Relaxed structures: P6222 NbSi2(10-11) on Fm-3m La(100)

3 cells of NbSi2(10-11) on 8 of La(100), with [01-1-1] along [001]; the film is strained by +3.5% and −4.4% in the plane and +0.8% along its normal. The learned potential PET-MAD placed the film on the substrate, for up to three pairs of terminations. DFT then relaxed up to 6 Å on each side of the interface, with the rest of the substrate held and the rest of the film rigid, and the same atoms of each slab alone.

The interface (40 La, 36 Nb and 72 Si atoms), relaxed in r2SCAN+rVV10:
148
Lattice="7.4313 7.4313 0 -7.4313 7.4313 0 0 0 38.4" pbc="T T F"
La 0.005 3.695 6.522
La -3.711 7.411 6.522
La 0.005 7.411 6.522
La 3.72 7.411 6.522
La -3.711 11.127 6.522
La 0.005 11.127 6.522
La 3.72 11.127 6.522
La 0.005 14.842 6.522
La -1.851 5.562 8.87
La 1.865 5.562 8.87
La -5.566 9.277 8.87
La -1.851 9.277 8.87
La 1.865 9.277 8.87
La 5.58 9.277 8.87
La -1.851 12.993 8.87
La 1.865 12.993 8.87
La 0 0 11.588
La -3.716 3.716 11.588
La 0 3.716 11.588
La 3.716 3.716 11.588
La -3.716 7.431 11.588
La 0 7.431 11.588
La 3.716 7.431 11.588
La 0 11.147 11.588
La 5.361 9.211 13.984
La 1.511 1.816 14.216
La -5.524 5.756 14.198
La 1.602 5.834 14.227
La -1.47 13.231 14.247
La -1.636 5.387 14.31
La -1.694 8.924 14.387
La 1.894 9.525 14.519
La -3.823 10.873 15.737
La 3.971 7.133 16.675
La -2.85 3.627 16.992
La -0.029 7.654 17.137
La -0.036 11.285 17.137
La -0.017 1.074 17.152
La -4.018 7.23 17.356
La 1.073 4.686 17.863
Si -2.289 9.562 17.979
Si 2.366 9.45 18.265
Si 4.377 4.524 18.432
Si 0.936 13.599 18.456
Si -2.017 5.762 19.003
Si 5.125 8.585 19.063
Nb -4.495 4.556 19.633
Nb -4.314 9.706 19.634
Nb 3.011 7.118 19.697
Si 0.613 2.369 19.788
Si 0.509 7.024 19.853
Si 0.443 12.043 20.044
Nb 5.83 6.123 20.075
Nb -1.61 8.378 20.222
Nb -1.589 3.486 20.289
Si -3.684 6.991 20.662
Nb 1.147 9.553 20.689
Si 3.758 4.617 20.772
Nb -6.192 7.253 20.779
Si 3.691 9.557 20.754
Nb 1.222 4.734 20.95
Si -0.95 1.041 21.226
Si -0.996 5.907 21.33
Si -1.012 10.787 21.398
Si -3.07 4.736 21.945
Si -3.069 9.639 21.933
Si 1.926 2.309 21.987
Si 1.935 7.242 22.015
Si 4.419 7.236 21.962
Si 1.943 12.254 22.01
Si -0.183 3.482 22.649
Si -0.171 8.427 22.637
Si -0.184 13.452 22.582
Si 2.605 4.601 23.142
Si -4.854 7.098 23.078
Nb -2.335 7.167 23.137
Si 2.559 9.564 23.063
Nb 5.103 9.647 23.131
Nb -2.302 12.123 23.151
Nb 0.489 1.012 23.745
Nb 0.48 10.925 23.724
Nb 0.496 5.953 23.76
Nb -4.139 4.695 24.314
Nb 3.292 7.172 24.314
Nb -4.139 9.649 24.314
Si -1.614 4.619 24.359
Si 5.817 7.095 24.359
Si -1.614 9.573 24.359
Si 1.152 3.492 24.864
Si 1.152 8.446 24.864
Si 1.152 13.4 24.864
Si -0.943 2.28 25.493
Si 4.019 4.757 25.506
Si -3.412 7.234 25.506
Si -0.943 7.234 25.493
Si 4.019 9.711 25.506
Si -0.943 12.188 25.493
Si 1.919 5.967 26.131
Si -5.512 8.444 26.131
Si 1.919 10.921 26.131
Si -2.747 4.624 26.635
Si 4.684 7.101 26.635
Si -2.747 9.579 26.635
Nb -0.221 4.694 26.68
Nb -0.221 9.649 26.68
Nb -0.221 14.603 26.68
Nb 2.585 3.477 27.254
Nb -4.846 5.954 27.254
Nb 2.585 8.431 27.254
Si 0.516 2.138 27.845
Nb -2.051 2.217 27.828
Si 0.516 7.092 27.845
Nb -2.052 7.171 27.828
Si 0.516 12.046 27.845
Nb -2.051 12.125 27.828
Si 3.252 5.992 28.409
Si -4.179 8.469 28.409
Si 3.252 10.946 28.409
Si 1.165 4.743 29.039
Si -1.308 4.754 29.012
Si -6.267 7.22 29.039
Si 6.123 7.231 29.012
Si -1.308 9.708 29.012
Si 1.165 9.697 29.039
Si -3.431 5.962 29.656
Si 4 8.439 29.656
Si -3.431 10.916 29.656
Si -0.658 2.109 29.957
Si -0.658 7.063 29.957
Si -0.658 12.017 29.957
Nb 1.845 2.208 30.217
Nb 1.845 7.162 30.217
Nb 1.845 12.116 30.217
Nb -2.701 3.501 30.744
Nb 4.73 5.978 30.744
Nb -2.701 8.456 30.744
Nb -0.01 4.724 31.318
Si 2.545 4.709 31.344
Si -4.887 7.186 31.344
Nb -0.01 9.678 31.318
Si 2.545 9.664 31.344
Nb -0.01 14.633 31.318
Si -2.42 5.966 31.907
Si 5.011 8.443 31.907
Si -2.42 10.92 31.907
Si -0.361 2.277 32.261
Si -0.361 7.232 32.261
Si -0.361 12.186 32.261

The strained slab of P6222 NbSi2(10-11) alone (36 Nb and 72 Si atoms), relaxed in r2SCAN+rVV10:
108
Lattice="7.4313 7.4313 0 -7.4313 7.4313 0 0 0 26.88" pbc="T T F"
Si 3.357 4.61 6.627
Si -4.074 7.087 6.626
Si 3.357 9.564 6.626
Si -2.009 5.83 7.049
Si 5.422 8.307 7.049
Si -2.009 10.784 7.049
Si 0.519 2.132 7.594
Nb -4.365 4.544 7.595
Nb 3.066 7.021 7.595
Si 0.519 7.086 7.594
Nb -4.365 9.498 7.595
Si 0.519 12.041 7.594
Nb -1.654 3.374 8.171
Nb 5.778 5.851 8.171
Nb -1.653 8.328 8.171
Nb 1.257 4.587 8.669
Nb -6.174 7.064 8.669
Nb 1.257 9.541 8.669
Si 3.785 4.391 8.924
Si -3.646 6.868 8.924
Si 3.785 9.345 8.924
Si -0.903 5.813 9.26
Si 6.529 8.29 9.26
Si -0.903 10.767 9.26
Si 1.923 2.147 9.902
Si -3.029 4.633 9.905
Si 1.923 7.101 9.902
Si 4.402 7.11 9.905
Si -3.029 9.588 9.905
Si 1.923 12.055 9.902
Si -0.145 3.406 10.528
Si -0.145 8.36 10.528
Si -0.145 13.314 10.528
Si 2.58 4.507 11.065
Si -4.851 6.984 11.065
Nb -2.283 7.047 11.097
Si 2.58 9.461 11.065
Nb 5.148 9.525 11.097
Nb -2.283 12.002 11.097
Nb 0.504 0.898 11.683
Nb 0.504 5.852 11.683
Nb 0.504 10.806 11.683
Si -1.597 4.504 12.303
Nb -4.122 4.58 12.258
Si 5.834 6.981 12.303
Nb 3.309 7.057 12.258
Nb -4.122 9.534 12.258
Si -1.597 9.458 12.303
Si 1.169 3.377 12.807
Si 1.169 8.331 12.807
Si 1.169 13.285 12.807
Si -0.926 2.165 13.436
Si 4.036 4.642 13.45
Si -3.396 7.12 13.45
Si -0.926 7.119 13.436
Si 4.036 9.597 13.45
Si -0.926 12.073 13.436
Si 1.936 5.852 14.074
Si -5.495 8.329 14.074
Si 1.936 10.806 14.074
Si -2.73 4.51 14.579
Nb -0.205 4.58 14.623
Si 4.701 6.987 14.579
Si -2.73 9.464 14.579
Nb -0.204 9.534 14.623
Nb -0.204 14.488 14.623
Nb 2.602 3.362 15.197
Nb -4.83 5.839 15.197
Nb 2.602 8.316 15.197
Si 0.533 2.023 15.789
Nb -2.035 2.102 15.771
Si 0.533 6.978 15.789
Nb -2.035 7.056 15.771
Si 0.533 11.932 15.789
Nb -2.035 12.01 15.771
Si 3.269 5.877 16.352
Si -4.162 8.354 16.352
Si 3.269 10.831 16.352
Si -1.291 4.639 16.955
Si 1.181 4.628 16.982
Si -6.25 7.105 16.982
Si 6.14 7.116 16.955
Si -1.291 9.593 16.955
Si 1.181 9.582 16.982
Si -3.415 5.847 17.6
Si 4.016 8.324 17.6
Si -3.415 10.801 17.6
Si -0.642 1.994 17.901
Si -0.642 6.948 17.901
Si -0.642 11.902 17.901
Nb 1.862 2.093 18.16
Nb 1.862 7.047 18.16
Nb 1.862 12.001 18.16
Nb -2.684 3.386 18.688
Nb 4.747 5.864 18.688
Nb -2.684 8.341 18.688
Nb 0.007 4.609 19.262
Si 2.561 4.595 19.287
Si -4.87 7.072 19.287
Si 2.561 9.549 19.287
Nb 0.007 9.564 19.262
Nb 0.007 14.518 19.262
Si -2.403 5.851 19.851
Si 5.028 8.328 19.851
Si -2.403 10.805 19.851
Si -0.344 2.163 20.204
Si -0.344 7.117 20.204
Si -0.344 12.071 20.204

The interface (40 La, 36 Nb and 72 Si atoms), relaxed in r2SCAN+rVV10:
148
Lattice="7.4313 7.4313 0 -7.4313 7.4313 0 0 0 38.4" pbc="T T F"
La 0.005 3.695 6.518
La -3.711 7.411 6.518
La 0.005 7.411 6.518
La 3.72 7.411 6.518
La -3.711 11.127 6.518
La 0.005 11.127 6.518
La 3.72 11.127 6.518
La 0.005 14.842 6.518
La -1.851 5.562 8.866
La 1.865 5.562 8.866
La -5.566 9.277 8.866
La -1.851 9.277 8.866
La 1.865 9.277 8.866
La 5.58 9.277 8.866
La -1.851 12.993 8.866
La 1.865 12.993 8.866
La 0 0 11.584
La -3.716 3.716 11.584
La 0 3.716 11.584
La 3.716 3.716 11.584
La -3.716 7.431 11.584
La 0 7.431 11.584
La 3.716 7.431 11.584
La 0 11.147 11.584
La 1.732 5.719 14.049
La 5.52 5.54 14.117
La -5.637 5.717 14.149
La 5.504 9.268 14.08
La -5.302 9.428 14.244
La 1.872 9.324 14.316
La -2.062 5.482 14.448
La -1.805 9.046 14.404
La -0.416 0.514 16.687
La 0.536 3.596 16.734
La -2.951 11.544 17.086
La 3.233 6.899 17.203
La 0.478 11.462 17.235
La -0.305 7.204 17.441
La -4.072 7.72 17.357
La 4.044 10.573 17.421
Si 6.005 6.199 18.75
Si -1.563 9.457 18.706
Si -1.397 4.7 18.893
Si 1.618 9.174 18.875
Si -6.4 6.617 18.951
Si 2.152 4.592 19.069
Si -0.829 2.407 19.35
Si -3.586 5.582 19.564
Si 4.015 8.316 19.58
Si -3.598 10.336 19.663
Si -0.889 11.578 19.981
Nb 1.564 1.757 20.071
Nb 1.696 11.7 20.146
Nb 1.751 6.877 20.235
Si -0.77 6.648 20.266
Nb 4.404 5.546 20.667
Nb -2.908 8.031 20.687
Nb -2.869 3.191 20.772
Nb -0.111 9.233 21.13
Nb -0.083 4.306 21.209
Nb -0.177 14.194 21.236
Si -5.05 6.712 21.263
Si 2.448 9.238 21.328
Si 2.396 4.091 21.451
Si -2.27 5.577 21.834
Si 5.152 8.068 21.839
Si -2.271 10.504 21.783
Si 0.528 1.851 22.382
Si -4.401 9.257 22.426
Si 0.548 11.827 22.422
Si 3.035 11.826 22.443
Si 0.603 6.882 22.485
Si 3.093 6.884 22.469
Si -1.479 3.135 23.087
Si -1.502 8.079 23.066
Si -1.53 13.026 23.079
Si -6.205 6.694 23.544
Si 1.228 4.227 23.617
Nb 3.78 4.276 23.627
Nb -3.661 6.793 23.631
Si 1.241 9.191 23.567
Nb 3.789 9.292 23.644
Nb -0.84 5.592 24.226
Nb 6.58 8.061 24.221
Nb -0.847 10.537 24.203
Si -2.955 4.24 24.84
Si 4.476 6.717 24.84
Nb 1.951 6.794 24.794
Si -2.955 9.194 24.84
Nb -5.48 9.271 24.794
Nb 1.951 11.748 24.794
Si -0.189 3.114 25.344
Si -0.189 8.068 25.344
Si -0.189 13.022 25.344
Si 2.678 4.379 25.986
Si -4.754 6.856 25.986
Si -2.284 6.856 25.973
Si 2.678 9.333 25.986
Si 5.147 9.333 25.973
Si -2.284 11.81 25.973
Si 0.578 0.634 26.611
Si 0.578 5.589 26.611
Si 0.578 10.543 26.611
Si -4.087 4.249 27.093
Nb -1.564 4.312 27.132
Si 3.344 6.726 27.093
Nb 5.867 6.79 27.132
Si -4.087 9.203 27.093
Nb -1.564 9.267 27.132
Nb 1.245 3.091 27.715
Nb 1.245 8.045 27.715
Nb 1.245 12.999 27.715
Nb 4.059 4.328 28.303
Nb -3.372 6.805 28.303
Nb 4.059 9.282 28.303
Si -0.846 1.747 28.396
Si -0.846 6.702 28.396
Si -0.846 11.656 28.396
Si 1.935 5.604 28.84
Si -5.497 8.081 28.84
Si 1.935 10.558 28.84
Si -2.622 4.378 29.464
Si -0.16 4.359 29.495
Si 4.809 6.855 29.464
Si -2.622 9.332 29.464
Si -0.16 9.313 29.495
Si -0.16 14.267 29.495
Si 2.71 3.111 30.142
Si -4.721 5.588 30.142
Si 2.71 8.065 30.142
Nb 0.552 1.809 30.649
Nb 0.552 6.763 30.649
Nb 0.552 11.717 30.649
Si -1.942 6.744 30.962
Si 5.49 9.221 30.962
Si -1.941 11.698 30.962
Nb 3.364 5.605 31.149
Nb -4.067 8.082 31.149
Nb 3.364 10.559 31.149
Nb -1.331 4.294 31.742
Nb 6.1 6.771 31.742
Nb -1.331 9.248 31.742
Si 1.215 4.308 31.789
Si -6.216 6.785 31.789
Si 1.215 9.262 31.789
Si -3.563 5.607 32.332
Si 3.868 8.084 32.332
Si -3.563 10.561 32.332

The strained slab of P6222 NbSi2(10-11) alone (36 Nb and 72 Si atoms), relaxed in r2SCAN+rVV10:
108
Lattice="7.4313 7.4313 0 -7.4313 7.4313 0 0 0 26.88" pbc="T T F"
Si -0.815 3.423 6.595
Si -0.815 8.377 6.595
Si -0.815 13.331 6.595
Si 1.351 4.322 6.842
Si -6.08 6.799 6.842
Si 1.351 9.276 6.842
Si -3.762 5.67 7.391
Si 3.669 8.147 7.391
Si -3.762 10.624 7.391
Nb 1.534 1.829 7.946
Nb 1.534 6.783 7.946
Nb 1.534 11.737 7.946
Si -0.953 1.658 8.068
Si -0.953 6.612 8.068
Si -0.953 11.566 8.068
Nb -3.014 3.128 8.473
Nb 4.417 5.605 8.473
Nb -3.014 8.082 8.473
Nb -0.228 4.291 9.143
Nb -0.228 9.245 9.143
Nb -0.228 14.199 9.143
Si 2.315 4.246 9.16
Si -5.116 6.723 9.16
Si 2.315 9.2 9.16
Si -2.415 5.554 9.627
Si 5.016 8.031 9.627
Si -2.415 10.508 9.627
Si 2.934 6.834 10.242
Si -4.497 9.311 10.242
Si 2.934 11.788 10.242
Si 0.468 1.897 10.295
Si 0.468 6.851 10.295
Si 0.468 11.805 10.295
Si -1.629 3.094 10.921
Si -1.629 8.048 10.921
Si -1.629 13.002 10.921
Si 1.123 4.198 11.428
Si -6.308 6.675 11.428
Si 1.123 9.152 11.428
Nb 3.663 4.291 11.47
Nb -3.768 6.768 11.47
Nb 3.663 9.245 11.47
Nb -0.962 5.563 12.053
Nb 6.47 8.04 12.053
Nb -0.962 10.518 12.053
Nb 1.844 6.763 12.635
Nb -5.587 9.24 12.635
Nb 1.844 11.717 12.635
Si -3.062 4.209 12.68
Si 4.369 6.686 12.68
Si -3.062 9.163 12.68
Si -0.296 3.082 13.184
Si -0.296 8.036 13.184
Si -0.296 12.99 13.184
Si 2.571 4.348 13.827
Si -4.86 6.825 13.827
Si -2.391 6.824 13.813
Si 2.571 9.302 13.827
Si 5.041 9.302 13.813
Si -2.391 11.779 13.813
Si 0.471 0.603 14.451
Si 0.471 5.557 14.451
Si 0.471 10.512 14.451
Si -4.193 4.218 14.933
Si 3.238 6.695 14.933
Si -4.194 9.172 14.933
Nb -1.67 4.281 14.973
Nb 5.761 6.758 14.973
Nb -1.67 9.235 14.973
Nb 1.139 3.06 15.556
Nb 1.139 8.014 15.556
Nb 1.139 12.968 15.556
Nb 3.953 4.297 16.143
Nb -3.479 6.774 16.143
Nb 3.953 9.251 16.143
Si -0.952 1.716 16.236
Si -0.952 6.67 16.236
Si -0.952 11.624 16.236
Si 1.828 5.572 16.681
Si -5.603 8.049 16.681
Si 1.828 10.526 16.681
Si -2.728 4.347 17.304
Si -0.266 4.328 17.336
Si 4.703 6.824 17.304
Si -2.728 9.301 17.304
Si -0.266 9.282 17.336
Si -0.266 14.236 17.336
Si 2.604 3.079 17.983
Si -4.828 5.556 17.983
Si 2.604 8.033 17.983
Nb 0.445 1.777 18.49
Nb 0.445 6.732 18.49
Nb 0.445 11.686 18.49
Si -2.048 6.713 18.802
Si 5.383 9.19 18.802
Si -2.048 11.667 18.802
Nb 3.258 5.574 18.989
Nb -4.173 8.051 18.989
Nb 3.258 10.528 18.989
Nb -1.437 4.263 19.582
Si 1.109 4.276 19.63
Nb 5.994 6.74 19.582
Si -6.322 6.753 19.63
Nb -1.437 9.217 19.582
Si 1.109 9.23 19.63
Si -3.669 5.576 20.173
Si 3.762 8.053 20.173
Si -3.669 10.53 20.173

The interface (40 La, 36 Nb and 72 Si atoms), relaxed in r2SCAN+rVV10:
148
Lattice="7.4313 7.4313 0 -7.4313 7.4313 0 0 0 38.4" pbc="T T F"
La 0.005 3.695 6.531
La -3.711 7.411 6.531
La 0.005 7.411 6.531
La 3.72 7.411 6.531
La -3.711 11.127 6.531
La 0.005 11.127 6.531
La 3.72 11.127 6.531
La 0.005 14.842 6.531
La -1.851 5.562 8.88
La 1.865 5.562 8.88
La -5.566 9.277 8.88
La -1.851 9.277 8.88
La 1.865 9.277 8.88
La 5.58 9.277 8.88
La -1.851 12.993 8.88
La 1.865 12.993 8.88
La 0 0 11.597
La -3.716 3.716 11.597
La 0 3.716 11.597
La 3.716 3.716 11.597
La -3.716 7.431 11.597
La 0 7.431 11.597
La 3.716 7.431 11.597
La 0 11.147 11.597
La 1.931 5.822 14.074
La -5.735 9.068 14.138
La 1.815 9.237 14.156
La -1.727 13.079 14.207
La -1.762 9.162 14.3
La -1.902 5.759 14.372
La 5.436 9.009 14.391
La -5.222 5.78 14.662
La 3.512 3.707 16.22
La -0.34 3.677 16.586
La -0.197 11.735 17.028
La 3.679 6.833 17.229
La 2.903 10.548 17.162
La -3.61 8.136 17.33
La 0.321 0.715 17.428
Si -2.653 5.37 17.429
La -0.052 6.914 17.428
Si 0.548 9.349 18.621
Si 5.164 9.315 18.653
Si -2.441 12.035 18.801
Nb -4.502 5.733 19.324
Si 0.374 3.266 19.405
Nb 2.874 3.252 19.399
Nb 2.786 8.193 19.435
Si 0.451 13.379 19.48
Nb -1.771 4.534 19.837
Nb -1.736 9.733 19.871
Nb 5.684 7.076 19.981
Nb 1.045 5.732 20.41
Si 3.554 5.713 20.415
Si -3.76 8.178 20.368
Si 3.617 10.59 20.371
Nb -6.302 8.346 20.546
Nb 1.13 10.922 20.493
Si -1.105 7.108 20.836
Si -1.102 2.092 20.955
Si -1.086 12.068 20.962
Si -3.127 5.858 21.593
Si 1.696 8.371 21.642
Si 4.214 8.372 21.642
Si 1.783 3.419 21.685
Si -5.608 5.932 21.671
Si -3.166 10.837 21.659
Si -0.313 9.641 22.225
Si -0.331 4.629 22.263
Si -0.303 14.542 22.289
Si 2.414 5.744 22.731
Nb -2.458 3.342 22.802
Nb 4.966 5.842 22.806
Si -4.955 8.219 22.767
Nb -2.425 8.302 22.784
Si 2.442 10.687 22.765
Nb 0.351 2.139 23.414
Nb 0.325 7.1 23.396
Nb 0.354 12.068 23.413
Nb 3.156 3.365 23.991
Si -1.744 5.736 24.008
Nb -4.263 5.837 23.979
Si 5.681 8.223 24.023
Nb 3.143 8.309 23.976
Si -1.734 10.696 24.019
Si 1.002 4.636 24.525
Si -6.429 7.113 24.525
Si 1.002 9.59 24.525
Si -1.093 3.424 25.154
Si 3.869 5.901 25.167
Si -3.563 8.379 25.167
Si -1.093 8.378 25.154
Si 3.868 10.856 25.167
Si -1.093 13.332 25.154
Si 1.769 2.157 25.792
Si 1.769 7.111 25.792
Si 1.769 12.065 25.792
Nb -0.372 0.884 26.341
Si -2.898 5.769 26.297
Nb -0.372 5.839 26.341
Si 4.534 8.246 26.297
Si -2.898 10.723 26.297
Nb -0.372 10.793 26.341
Nb 2.441 4.618 26.925
Nb -4.99 7.095 26.925
Nb 2.441 9.572 26.925
Si 0.344 3.276 27.517
Nb -2.19 3.364 27.498
Nb 5.241 5.841 27.498
Si 0.344 8.23 27.517
Nb -2.19 8.318 27.498
Si 0.344 13.184 27.517
Si -4.305 4.631 28.05
Si 3.127 7.109 28.05
Si -4.305 9.586 28.05
Si -1.447 5.887 28.707
Si 1.005 5.916 28.662
Si -6.427 8.393 28.662
Si 5.984 8.364 28.707
Si -1.447 10.841 28.707
Si 1.005 10.87 28.662
Si 3.922 4.614 29.335
Si -3.509 7.09 29.335
Si 3.922 9.568 29.335
Si -0.81 3.327 29.793
Nb 1.713 3.364 29.785
Nb -5.718 5.841 29.785
Si -0.81 8.282 29.793
Nb 1.713 8.319 29.785
Si -0.81 13.236 29.793
Nb -2.915 4.657 30.469
Nb 4.516 7.134 30.469
Nb -2.915 9.611 30.469
Si 2.424 5.702 30.841
Si -5.007 8.179 30.841
Si 2.424 10.656 30.841
Nb -0.071 0.894 31.011
Nb -0.071 5.848 31.011
Nb -0.071 10.803 31.011
Si -2.105 2.343 31.644
Si -2.105 7.297 31.644
Si -2.105 12.251 31.644
Si 0.217 3.406 32.111
Si 0.217 8.36 32.111
Si 0.217 13.314 32.111
Si 2.439 2.553 32.272
Si -4.993 5.03 32.272
Si 2.439 7.507 32.272

The strained slab of P6222 NbSi2(10-11) alone (36 Nb and 72 Si atoms), relaxed in r2SCAN+rVV10:
108
Lattice="7.4313 7.4313 0 -7.4313 7.4313 0 0 0 26.88" pbc="T T F"
Si 3.282 10.875 6.451
Si 5.258 9.557 6.907
Si -2.259 12.111 6.934
Si 0.371 8.434 7.418
Nb 2.929 3.299 7.486
Si 0.406 3.407 7.458
Nb -4.517 5.783 7.476
Nb 2.904 8.362 7.474
Si 0.418 13.383 7.477
Nb 5.658 7.174 8.047
Nb -1.811 4.545 8.066
Nb -1.745 9.755 8.082
Si 3.532 5.783 8.373
Si -3.796 8.236 8.384
Nb 0.998 5.906 8.539
Nb 1.111 10.866 8.518
Nb -6.353 8.404 8.59
Si 3.606 10.606 8.765
Si -1.228 7.154 8.871
Si -1.075 2.188 9.08
Si -1.073 12.115 9.069
Si 1.766 3.483 9.744
Si -5.654 5.96 9.745
Si -3.195 5.961 9.727
Si 1.743 8.402 9.734
Si 4.231 8.393 9.763
Si -3.201 10.947 9.753
Si -0.318 4.702 10.379
Si 7.125 7.184 10.384
Si -0.299 9.659 10.359
Si 2.411 5.794 10.82
Si -4.977 8.271 10.829
Nb -2.456 3.418 10.932
Nb 4.96 5.916 10.899
Nb -2.448 8.38 10.886
Si 2.413 10.766 10.908
Nb 0.355 2.207 11.515
Nb 0.326 7.167 11.492
Nb 0.344 12.129 11.508
Nb 3.147 3.426 12.092
Si -1.752 5.809 12.124
Nb -4.282 5.897 12.083
Si 5.68 8.288 12.136
Nb 3.136 8.36 12.085
Si -1.745 10.757 12.123
Si 0.994 4.697 12.632
Si -6.438 7.175 12.632
Si 0.994 9.651 12.632
Si -1.101 3.485 13.26
Si 3.86 5.963 13.274
Si -3.571 8.44 13.274
Si -1.101 8.44 13.26
Si 3.86 10.917 13.274
Si -1.101 13.394 13.26
Si 1.761 2.218 13.898
Si 1.761 7.173 13.898
Si 1.761 12.127 13.898
Nb -0.38 0.946 14.448
Si -2.906 5.83 14.403
Nb -0.38 5.9 14.448
Si 4.526 8.307 14.403
Si -2.906 10.784 14.403
Nb -0.38 10.854 14.448
Nb 2.433 4.679 15.032
Nb -4.999 7.156 15.032
Nb 2.433 9.633 15.032
Si 0.336 3.338 15.623
Nb -2.198 3.425 15.605
Nb 5.233 5.902 15.605
Si 0.336 8.292 15.623
Nb -2.198 8.38 15.605
Si 0.336 13.246 15.623
Si -4.313 4.693 16.157
Si 3.119 7.17 16.157
Si -4.313 9.647 16.157
Si 0.997 1.024 16.768
Si -1.455 5.949 16.813
Si 0.997 5.978 16.768
Si 5.976 8.426 16.813
Si -1.455 10.903 16.813
Si 0.997 10.932 16.768
Si 3.914 4.675 17.442
Si -3.517 7.152 17.442
Si 3.914 9.629 17.442
Si -0.818 3.389 17.9
Nb 1.705 3.426 17.892
Nb -5.726 5.903 17.892
Si -0.818 8.343 17.9
Nb 1.705 8.38 17.892
Si -0.818 13.297 17.9
Nb -2.923 4.719 18.576
Nb 4.508 7.196 18.576
Nb -2.923 9.673 18.576
Si 2.416 5.764 18.948
Si -5.015 8.241 18.948
Si 2.416 10.718 18.948
Nb -0.079 0.956 19.118
Nb -0.079 5.91 19.118
Nb -0.079 10.864 19.118
Si -2.113 2.404 19.751
Si -2.113 7.359 19.751
Si -2.113 12.313 19.751
Si 0.209 3.468 20.218
Si 0.209 8.422 20.218
Si 0.209 13.376 20.218
Si 2.431 2.615 20.378
Si -5.001 5.092 20.378
Si 2.431 7.569 20.378
